Relaxed crystal structures

Hg5O2F5 (C2/m), relaxed in r2SCAN+rVV10:
{"group": "C2/m", "cell": {"a": 11.521, "b": 3.43, "c": 9.369, "beta": 105.4}, "sites": [["Hg", "2a", 0, 0, 0], ["Hg", "4i", 0.1047, 0, 0.3875], ["Hg", "4i", 0.3186, 0, 0.2005], ["O", "4i", 0.0458, 0, 0.8003], ["F", "2d", 0, 0.5, 0.5], ["F", "4i", 0.2274, 0, 0.612], ["F", "4i", 0.3195, 0, 0.9168]]}

Cs2BiHgI6 (Fm-3m), relaxed in r2SCAN+rVV10:
{"group": "Fm-3m", "cell": {"a": 12.222}, "sites": [["Cs", "8c", 0.25, 0.25, 0.25], ["Bi", "4a", 0, 0, 0], ["Hg", "4b", 0.5, 0.5, 0.5], ["I", "24e", 0.25, 0, 0]]}

Li2HgBi (F-43m), relaxed in r2SCAN+rVV10:
{"group": "F-43m", "cell": {"a": 7.107}, "sites": [["Bi", "4a", 0, 0, 0], ["Li", "4b", 0.5, 0.5, 0.5], ["Hg", "4c", 0.25, 0.25, 0.25], ["Li", "4d", 0.75, 0.75, 0.75]]}

Li2HgPb (F-43m), relaxed in r2SCAN+rVV10:
{"group": "F-43m", "cell": {"a": 6.891}, "sites": [["Pb", "4a", 0, 0, 0], ["Li", "4b", 0.5, 0.5, 0.5], ["Hg", "4c", 0.25, 0.25, 0.25], ["Li", "4d", 0.75, 0.75, 0.75]]}

Li2HgPb (Fm-3m), relaxed in r2SCAN+rVV10:
{"group": "Fm-3m", "cell": {"a": 6.743}, "sites": [["Li", "8c", 0.25, 0.25, 0.25], ["Hg", "4a", 0, 0, 0], ["Pb", "4b", 0.5, 0.5, 0.5]]}

Cs3KHg2F9 (P-3m1), relaxed in r2SCAN+rVV10:
{"group": "P-3m1", "cell": {"a": 6.5, "c": 7.994}, "sites": [["Cs", "1a", 0, 0, 0], ["Cs", "2d", "1/3", "2/3", 0.3455], ["K", "1b", 0, 0, 0.5], ["Hg", "2d", "1/3", "2/3", 0.8442], ["F", "3e", 0.5, 0, 0], ["F", "6i", 0.1747, 0.8253, 0.6881]]}

K3Hg4F12 (Im-3), relaxed in r2SCAN+rVV10:
{"group": "Im-3", "cell": {"a": 8.765}, "sites": [["K", "6b", 0, 0.5, 0.5], ["Hg", "8c", 0.25, 0.25, 0.25], ["F", "24g", 0, 0.2301, 0.2991]]}

Cs2BiHgI6 (P21/c), relaxed in r2SCAN+rVV10:
{"group": "P2_1/n", "cell": {"a": 8.523, "b": 8.61, "c": 12.322, "beta": 89.63}, "sites": [["Cs", "4e", 0.4871, 0.0396, 0.2494], ["Bi", "2a", 0, 0, 0], ["Hg", "2d", 0, 0, 0.5], ["I", "4e", 0.5447, 0.5032, 0.2525], ["I", "4e", 0.2181, 0.2835, 0.0194], ["I", "4e", 0.2836, 0.7832, 0.0236]]}

K3Hg4F12 (Pm), relaxed in r2SCAN+rVV10:
{"group": "Pm", "cell": {"a": 6.243, "b": 8.674, "c": 6.105, "beta": 89.87}, "sites": [["K", "1a", 0.035, 0, 0.992], ["K", "1a", 0.5154, 0, 0.5102], ["K", "1b", 0.4257, 0.5, 0.4913], ["Hg", "2c", -0.0245, 0.2522, 0.5052], ["Hg", "2c", 0.4889, 0.2535, 0.0044], ["F", "1a", 0.4625, 0, 0.0764], ["F", "1a", 0.9582, 0, 0.4216], ["F", "1b", 0.0038, 0.5, 0.5743], ["F", "1b", 0.5061, 0.5, 0.9165], ["F", "2c", 0.2682, 0.2031, 0.7145], ["F", "2c", 0.2038, 0.276, 0.2252], ["F", "2c", 0.6615, 0.2751, 0.3287], ["F", "2c", 0.7621, 0.1872, 0.789]]}

Hg5O2F5 (P-1), relaxed in r2SCAN+rVV10:
{"group": "P-1", "cell": {"a": 6.884, "b": 10.29, "c": 5.778, "alpha": 92.11, "beta": 67.67, "gamma": 82.43}, "sites": [["Hg", "2i", 0.8147, 0.925, 0.2515], ["Hg", "2i", 0.3572, 0.8801, 0.1549], ["Hg", "2i", 0.084, 0.2113, 0.2976], ["Hg", "2i", 0.5097, 0.6744, 0.5072], ["Hg", "2i", 0.1018, 0.5589, 0.1068], ["O", "2i", 0.0771, 0.0115, 0.2168], ["O", "2i", 0.6346, 0.7881, 0.1916], ["F", "2i", 0.1723, 0.3848, 0.389], ["F", "2i", 0.5542, 0.4716, 0.2367], ["F", "2i", 0.4571, 0.0946, 0.3005], ["F", "2i", 0.2135, 0.6849, 0.3336], ["F", "2i", 0.8179, 0.2267, 0.1231]]}
